Relaxed surfaces of NaCaSrSi4O10F (P-1)

Miller indices refer to the conventional cell with roughly a = 7.9 Å, b = 19.2 Å, c = 7.1 Å, alpha = 89.8°, beta = 116.4°, gamma = 94.1°. A slab's termination, or an adsorbate's site, needn't be the most stable one. Unless it was free, the lattice is the bulk crystal's, which may come from another functional.

A (010) slab (4 Ca, 4 F, 4 Na, 40 O, 16 Si and 4 Sr atoms), relaxed in r2SCAN with the first 40 atoms held:
72
Lattice="7.0632 0 0 3.4686 7.0084 0 0 0 34.4288" pbc="T T F"
O 3.292 2.013 12.517
Na 3.435 4.326 12.498
O 6.842 3.3 12.749
Na 6.699 0.987 12.768
O 4.526 0.148 13.844
O 1.849 0.274 13.855
Si 3.239 1.165 13.922
Si 6.699 3.755 14.33
O 3.151 5.974 14.311
O 5.361 4.687 14.419
O 7.994 4.664 14.706
Si 4.706 6.115 14.847
Si 8.684 6.12 14.916
O 3.285 2.088 15.197
O 6.626 2.452 15.222
O 4.85 6.51 16.372
O 8.62 6.653 16.406
Sr 1.446 1.992 16.809
Ca 4.962 1.982 16.786
F 4.877 4.037 17.623
F 8.704 4.175 17.566
Sr 6.741 5.656 18.047
Ca 3.221 5.748 18.059
O 3.336 1.404 18.41
O 6.623 1.419 18.373
O 4.883 6.063 19.579
O 8.642 5.712 19.81
Si 3.474 1.895 19.916
Si 6.544 1.99 19.854
O 7.179 3.496 19.979
O 2.767 3.326 20.259
O 5.016 2.098 20.456
Si 8.528 4.284 20.488
O 7.295 1.03 20.945
Si 4.933 6.955 20.871
O 2.885 0.778 20.972
Na 8.532 6.963 21.915
O 8.391 4.55 22.107
O 4.813 6.076 22.245
Na 4.672 3.663 22.437
F 6.873 3.022 7.237
Sr 8.769 3.58 8.455
Ca 5.377 3.37 8.744
O 4.896 5.498 8.879
O 8.693 5.824 8.997
O 3.52 2.796 9.968
O 7.087 3.259 10.128
Si 4.93 6.15 10.305
O 2.208 0.583 10.483
Si 8.94 6.253 10.475
O 4.864 0.707 10.902
Si 3.45 1.525 10.929
O 3.44 6.372 10.998
Si 6.994 4.203 11.399
O 5.647 5.13 11.396
O 8.339 5.13 11.554
O 6.788 2.826 23.297
O 2.407 2.636 23.43
Si 8.196 3.654 23.442
O 4.664 1.507 23.841
Si 4.657 6.405 23.868
O 6.885 0.265 23.995
O 2.479 0.207 24.437
Si 6.209 1.703 24.391
Si 3.177 1.687 24.544
O 8.174 4.615 24.701
O 4.544 5.042 24.696
O 6.413 2.197 25.856
O 3.189 2.358 25.959
Ca 2.783 4.485 26.104
Sr 6.439 4.481 26.288
F 8.328 4.949 27.556

A (110) slab (8 Ca, 8 F, 8 Na, 80 O, 32 Si and 8 Sr atoms), relaxed in r2SCAN with the first 68 atoms held:
144
Lattice="7.0632 0 0 -3.1964 20.9769 0 0 0 29.2458" pbc="T T F"
O 1.523 2.677 11.885
O 2.412 17.357 11.936
O -0.429 6.736 12.02
O -0.045 13.246 11.961
O -2.018 17.087 12.034
O 3.983 7.061 12.059
Si -0.005 2.174 12.233
Si 3.065 2.27 12.294
Si -1.576 12.757 12.345
Si 1.51 12.817 12.311
O 6.307 3.565 12.654
O 4.798 14.162 12.843
O 3.654 3.694 12.872
Si 3.707 17.393 12.92
Si 5.331 6.924 12.986
O 2.121 14.204 12.962
Na 1.475 4.894 13.23
Sr 3.545 9.715 13.222
Na -0.092 15.489 13.16
Ca 0.025 9.743 13.311
O 1.654 11.593 13.304
O -0.084 1.063 13.368
O 3.203 1.104 13.365
O -1.64 11.622 13.448
Ca -1.619 20.363 13.514
Sr 1.896 20.38 13.495
Si 5.075 3.947 13.67
O 3.78 18.745 13.735
Si 3.511 14.512 13.801
O 5.194 5.562 13.9
O 5.446 8.134 14.004
O 3.564 16.143 13.99
O 0.058 18.873 14.077
O 1.687 8.49 14.227
O 5.124 3.142 15.018
O 1.366 3.497 15.242
O 3.557 13.736 15.169
O 1.617 6.07 15.345
O 0.051 16.466 15.256
Si 0.104 18.096 15.445
O -0.165 13.863 15.511
Si 1.736 7.685 15.575
Ca -1.829 12.246 15.732
O 1.388 0.01 15.798
Sr 1.719 12.229 15.751
O 5.158 0.039 15.942
Ca -0.276 1.889 15.935
O 3.608 10.528 15.881
O -0.167 10.568 15.878
Sr 3.267 1.917 16.024
Na 5.336 6.738 16.016
Na 3.707 17.12 16.086
Si 1.48 4.707 16.26
Si -0.092 15.216 16.326
O 1.494 18.405 16.283
O 3.157 7.937 16.374
O -1.183 18.447 16.403
O 0.504 8.067 16.592
Si 2.105 19.792 16.935
Si -1.872 19.852 16.901
Si 3.746 9.361 16.952
Si -0.247 9.458 17.013
O 2.829 4.571 17.187
O 0.177 4.895 17.226
O -1.43 15.522 17.211
O 1.203 15.252 17.31
O 3.66 19.363 17.284
O 5.288 8.955 17.361
O 3.664 15.886 7.518
O 5.212 6.073 8.093
O 4.919 0.579 8.948
O 5.19 3.291 8.938
Si 3.7 15.223 8.894
Sr 5.205 8.635 9.031
O 3.663 13.555 8.953
Si 5.305 4.932 9.154
O 3.464 10.843 9.216
O 1.749 18.257 9.537
O 0.268 7.73 9.642
Ca 1.81 9.384 9.631
O 3.201 7.703 9.668
Na 0.231 14.401 9.73
O -1.518 18.321 9.72
Sr 3.556 19.882 9.711
Si 5.072 1.903 9.815
O -1.991 15.593 9.835
Ca 0.195 19.91 9.776
Na 1.918 3.832 9.884
Si 3.534 12.281 9.926
O 2.396 15.61 9.921
O -0.3 5.068 9.968
O 4.047 5.151 10.243
Si -1.393 16.95 10.512
Si 1.73 16.983 10.481
Si 0.291 6.46 10.594
Si 3.284 6.506 10.703
O 6.427 1.741 10.772
O 3.757 2.053 10.821
O 2.147 12.514 10.833
O 0.179 16.508 10.85
O 4.809 12.31 10.953
O 1.789 5.95 11.069
F -1.554 20.632 11.155
F 1.76 20.243 11.265
F 5.558 9.443 11.393
F 1.648 9.45 11.707
F 5.163 2.182 17.539
F 1.253 2.189 17.853
F 1.855 12.365 17.98
F 5.169 11.976 18.091
O 5.022 5.682 18.176
O -1.194 20.299 18.293
O 3.055 9.579 18.424
O 3.436 16.1 18.396
O 1.468 20.095 18.413
Si 3.527 5.126 18.542
O 0.384 9.89 18.474
Si -0.543 5.172 18.652
Si -2.055 15.659 18.734
Si 1.885 15.626 18.765
O 2.764 6.481 19.003
O 0.048 6.564 19.278
O 1.219 16.999 19.325
Si 0.081 20.328 19.319
Na 4.894 7.8 19.362
Si 1.739 9.729 19.431
O -1.458 17.016 19.411
Sr 0.059 12.727 19.534
Ca 3.42 12.699 19.47
O -1.93 14.288 19.526
Na 3.384 18.208 19.516
Ca 5.001 2.248 19.615
O -0.52 3.902 19.604
O 3.61 3.929 19.578
O 1.866 14.352 19.708
O 3.347 0.788 20.029
Si 1.507 6.7 20.091
Sr 1.606 2.997 20.215
O 1.621 8.341 20.308
O 1.892 11.052 20.298
O -0.048 19.054 20.293
Si -0.085 17.385 20.351
O 1.599 5.558 21.152
O -0.049 16.723 21.728

A (010) slab (4 Ca, 4 F, 4 Na, 40 O, 16 Si and 4 Sr atoms), relaxed in r2SCAN with the first 38 atoms held:
72
Lattice="7.0632 0 0 3.4686 7.0084 0 0 0 34.2546" pbc="T T F"
F 8.704 4.175 12.517
F 4.877 4.037 12.575
Ca 3.221 5.748 13.01
Sr 6.741 5.656 12.998
O 6.623 1.419 13.324
O 3.336 1.404 13.362
O 4.883 6.063 14.53
Si 6.544 1.99 14.805
O 8.642 5.712 14.761
Si 3.474 1.895 14.868
O 7.179 3.496 14.931
O 2.767 3.326 15.21
O 5.016 2.098 15.407
Si 8.528 4.284 15.44
Si 4.933 6.955 15.822
O 2.885 0.778 15.923
O 7.295 1.03 15.896
Na 8.532 6.963 16.867
O 8.391 4.55 17.059
O 4.813 6.076 17.196
Na 4.672 3.663 17.388
O 6.851 2.84 18.331
O 2.441 2.587 18.359
Si 8.272 3.671 18.433
O 4.72 1.519 18.847
Si 4.676 6.342 18.815
O 6.968 0.291 19.045
O 2.556 0.121 19.324
Si 3.192 1.628 19.449
Si 6.262 1.723 19.387
O 4.562 4.914 19.494
O 8.321 4.563 19.724
O 3.112 2.199 20.93
O 6.399 2.213 20.893
Ca 2.92 4.878 21.245
Sr 6.463 4.97 21.256
F 4.501 6.451 21.737
F 8.327 6.589 21.68
Na 6.66 0.885 7.674
O 6.321 3.008 7.656
O 8.127 6.807 8.364
O 5.558 6.856 9.012
Si 6.587 3.372 9.138
O 8.08 4.175 9.338
Si 8.658 5.645 9.447
Si 3.558 0.42 9.458
O 3.197 5.703 9.466
O 5.487 4.391 9.895
Si 4.749 5.811 9.998
O 3.461 1.859 10.062
O 6.681 2.126 10.182
O 7.835 6.459 10.679
O 4.753 6.47 11.458
Sr 1.501 1.98 11.623
Ca 5.027 2.107 11.69
Ca 4.708 1.511 22.565
Sr 1.171 1.637 22.632
O 8.451 4.156 22.797
O 5.369 4.167 23.576
O 3.055 1.491 24.072
O 6.274 1.759 24.193
Si 8.455 4.815 24.256
O 7.717 6.235 24.36
Si 6.178 3.197 24.797
O 2.944 4.923 24.788
Si 4.546 4.981 24.807
O 5.124 6.451 24.916
Si 3.148 0.245 25.116
O 7.646 3.769 25.242
O 5.077 3.819 25.89
O 3.414 0.61 26.599
Na 3.076 2.733 26.58

A (100) slab (8 Ca, 8 F, 8 Na, 80 O, 32 Si and 8 Sr atoms), relaxed in r2SCAN with the first 92 atoms held:
144
Lattice="7.0632 0 0 0.3982 19.1611 0 0 0 33.0154" pbc="T T F"
O 3.645 10.452 12.03
O 7.377 16.338 12.104
O 3.601 16.376 12.115
O 6.706 18.934 12.263
O 4.053 18.983 12.512
Si 3.503 8.918 12.622
O 6.634 2.974 12.721
Si 3.699 11.927 12.75
O 3.983 3.268 12.865
Na 0.239 10.793 13.03
Na 1.475 0.835 13.249
F 1.681 5.662 13.195
F 5.507 5.731 13.328
Si 5.473 18.956 13.349
O 4.798 8.624 13.562
O 2.165 8.911 13.559
O 5.088 11.939 13.644
Si 5.331 2.83 13.695
O 2.412 11.939 13.77
O 1.786 14.535 14.045
O 5.194 1.241 14.103
O 5.556 14.515 14.19
O 5.523 17.748 14.352
Si 5.7 13.03 14.719
Si 1.722 13.098 14.707
O 1.764 18.009 14.681
Sr 3.545 5.383 14.846
O 7.018 9.133 14.832
Ca 7.185 16.261 14.8
Ca 7.088 5.38 14.938
O 7.254 12.509 14.906
Sr 3.665 16.258 14.892
Si 5.487 8.544 15.031
Si 1.51 8.612 15.019
O 5.446 3.633 15.057
O 1.687 3.893 15.386
O 1.654 7.127 15.548
O 1.617 1.239 15.635
O 5.423 7.107 15.693
O 4.798 9.703 15.968
Si 1.878 18.811 16.044
O 2.121 9.702 16.094
O 5.045 12.73 16.179
O 2.412 13.018 16.176
Si 1.736 2.686 16.389
F 1.702 15.91 16.411
Na 5.336 1.646 16.489
F 5.529 15.979 16.543
Na 6.971 10.849 16.708
O 3.227 18.374 16.873
Si 3.511 9.715 16.988
O 0.575 18.667 17.017
Si 3.707 12.724 17.116
O 3.157 2.658 17.226
O 0.504 2.708 17.475
O 3.608 5.265 17.623
O 6.896 5.304 17.634
O 3.564 11.189 17.708
O 3.557 8.527 18.02
Sr 1.719 6.912 18.067
Ca 5.234 6.935 18.055
Si 3.746 3.809 18.245
O 5.39 18.973 18.223
Si 6.816 3.879 18.334
O 3.78 13.728 18.335
O 6.898 8.534 18.384
Si 3.862 18.382 18.385
O 5.288 3.289 18.496
Si 6.932 18.453 18.474
O 7.121 13.735 18.699
Sr 1.896 15.35 18.652
Ca 5.444 15.327 18.664
O 7.114 11.073 19.01
O 3.782 16.958 19.085
O 7.07 16.996 19.096
O 2.713 0.393 19.244
O 0.06 0.442 19.493
Si 6.972 9.538 19.603
O 3.04 3.595 19.702
Si 7.167 12.547 19.731
O 0.388 3.888 19.846
Na 3.707 11.413 20.011
Na 4.944 1.455 20.23
F 5.149 6.282 20.176
Si 1.481 0.415 20.33
F 1.913 6.351 20.308
O 1.203 9.244 20.543
O 5.633 9.531 20.54
O 1.494 12.559 20.624
Si 1.737 3.45 20.675
O 5.88 12.559 20.751
O 5.255 15.155 21.026
O 5.349 17.177 7.761
O 5.251 3.369 8.521
O 5.325 0.588 8.685
Si 5.501 18.116 8.958
Na 0.908 0.362 9.124
Si 5.327 2.056 9.391
Sr 5.292 5.363 9.671
O 6.882 17.778 9.892
O 4.263 17.981 10.076
O 6.782 2.056 10.222
O 4.139 2.043 10.529
O 3.349 4.608 10.678
O 0.232 4.656 10.698
Ca 1.918 6.193 11.241
O 1.935 18.301 11.22
Si 0.308 3.167 11.286
Si 3.338 3.17 11.379
O 3.323 7.9 11.416
Si 0.386 17.783 11.4
Si 3.498 17.871 11.471
O 1.819 2.604 11.568
Sr 5.436 14.88 11.722
O 3.649 13.202 11.781
Ca 2.02 14.804 11.878
O 1.597 1.879 21.031
O 1.954 15.156 21.151
O 1.986 18.365 21.32
Ca 3.796 16.942 21.617
Si 2.104 13.67 21.678
Si 5.168 13.712 21.672
Ca 3.439 6.255 21.839
O 3.44 9.765 21.85
O 3.642 13.112 21.793
Sr 7.139 6.273 21.851
F 5.636 18.158 21.864
O 1.891 4.39 21.951
Si 1.892 9.213 22.06
Si 5.013 9.256 22.059
O 5.15 7.718 22.441
O 1.87 7.711 22.577
Sr 0.532 16.735 22.713
O 1.207 10.328 23.018
O 5.618 10.351 23.106
O 1.459 13.304 23.1
O 5.771 13.536 23.136
F 2.744 16.669 23.448
Na 3.355 11.667 23.693
Si 7.155 13.504 24.029
Si 6.98 10.462 24.099
O 7.055 11.997 24.689
O 7.266 14.925 24.682
O 7 9.321 25.166

A (120) slab (8 Ca, 8 F, 8 Na, 80 O, 32 Si and 8 Sr atoms), relaxed in r2SCAN with the first 66 atoms held:
144
Lattice="7.0632 0 0 0.2723 24.7213 0 0 0 29.2406" pbc="T T F"
O 1.203 18.718 12.077
Si 1.736 10.96 12.353
Ca 1.577 2.41 12.502
Sr 5.093 2.422 12.479
O 1.617 9.34 12.547
Si 7.175 24.109 12.694
O 3.424 19.855 12.838
O 5.124 6.427 12.987
Na 5.336 10.158 13.023
O 6.976 0.904 13.133
O 1.366 6.828 13.111
O 3.157 11.41 13.059
O 0.504 11.591 13.237
Si 3.746 12.935 13.251
Si 6.816 13.043 13.284
Si 1.893 19.482 13.335
Si 4.978 19.531 13.286
O 3.254 1.116 13.43
F 5.149 16.067 13.447
Na 3.376 22.331 13.417
F 1.913 16.199 13.517
O 1.203 20.967 13.453
O 5.59 21.038 13.558
Si 1.48 8.26 13.782
O 5.288 12.648 13.751
O 7.033 23.177 14.05
Ca 6.787 5.453 14.196
Sr 3.267 5.503 14.274
Si 6.979 21.553 14.289
O 1.388 3.602 14.548
O 0.388 13.904 14.527
O 3.04 13.581 14.573
O 5.122 18.604 14.561
O 5.158 3.667 14.679
O 2.829 8.367 14.713
O 0.177 8.691 14.667
O 1.829 18.67 14.693
Si 3.301 0.718 14.952
Ca 3.493 16.818 15.045
Sr 7.013 16.769 14.966
O 3.519 23.816 15.19
O 4.992 9.624 15.49
Si 1.737 14.012 15.458
O 4.69 1.233 15.683
F 1.304 6.073 15.723
O 2.013 1.305 15.787
F 5.131 6.204 15.793
O 7.026 21.156 15.811
Na 7.176 24.661 15.824
Si 1.324 2.79 15.906
Si 5.302 2.741 15.954
Si 3.464 9.228 15.956
Si 6.534 9.337 15.99
O 2.713 10.68 16.004
O 1.851 15.443 16.13
O 3.304 21.367 16.108
O 7.123 10.862 16.182
Na 4.944 12.113 16.218
O 5.155 15.845 16.254
O 6.856 2.416 16.403
Si 3.377 22.884 16.547
O 1.6 12.931 16.693
Ca 1.64 19.862 16.739
Sr 5.187 19.85 16.761
Si 1.481 11.311 16.887
O 2.013 3.554 17.164
O 5.248 1.964 7.891
Sr 6.961 24.118 7.898
O 7.017 21.712 8.059
Ca 3.393 0.974 8.97
Si 5.502 2.99 9.089
O 6.686 4.054 9.166
O 1.94 24.022 9.211
O 5.098 23.961 9.261
Si 7.12 21.059 9.487
O 4.101 3.605 9.655
O 7.092 19.433 9.77
O 1.829 4.902 10.091
F 5.898 1.842 10.249
O 1.481 21.537 10.206
O 5.833 21.607 10.399
Si 0.258 4.838 10.527
Si 2.065 23.052 10.476
O 4.104 6.158 10.589
Na 0.487 8.892 10.574
Na 3.691 20.332 10.57
Si 5.128 23.073 10.577
Si 3.336 4.751 10.682
O 6.676 6.305 10.678
O 1.565 11.328 10.848
O 6.907 16.895 10.758
F 2.715 1.43 10.853
O 3.59 22.676 10.996
Si 6.975 18.455 11.095
O 5.447 8.524 11.336
Si 5.311 6.953 11.473
Sr 1.66 15.154 11.482
Ca 5.313 15.363 11.499
O 7.035 3.922 11.823
O 1.386 23.591 11.843
O 5.81 23.828 11.828
O 5.599 18.939 11.879
O 3.652 13.927 11.987
O 6.842 13.926 11.955
O 3.283 4.05 12.128
O 6.997 18.222 17.113
O 3.438 8.346 17.286
O 6.628 8.345 17.254
O 4.681 3.332 17.362
O 3.245 18.35 17.417
O 4.743 23.165 17.413
O 2.103 23.402 17.397
Ca 4.967 6.908 17.741
Sr 1.557 7.118 17.759
Si 4.969 15.318 17.768
O 4.832 13.747 17.905
Si 3.305 3.816 18.145
O 6.962 24.317 18.244
O 1.652 10.943 18.392
F 0.502 20.841 18.387
O 3.373 5.376 18.483
O 3.604 15.966 18.563
Si 6.944 17.521 18.558
Na 6.589 1.94 18.671
Na 2.73 13.38 18.667
O 6.176 16.114 18.651
Si 2.959 17.434 18.714
Si 5.425 23.92 18.663
O 4.447 0.665 18.842
Si 1.424 23.94 18.765
O 1.736 0.735 19.035
F 4.382 20.43 18.991
O 1.388 17.369 19.15
O 3.188 2.839 19.471
O 6.179 18.666 19.586
Si 3.16 1.212 19.753
O 1.549 22.971 20.029
O 5.455 23.032 19.98
O 3.594 18.217 20.074
Si 4.778 19.282 20.152
Ca 6.887 21.297 20.271
O 3.263 0.559 21.181
O 5.032 20.308 21.35
Sr 3.591 22.875 21.343
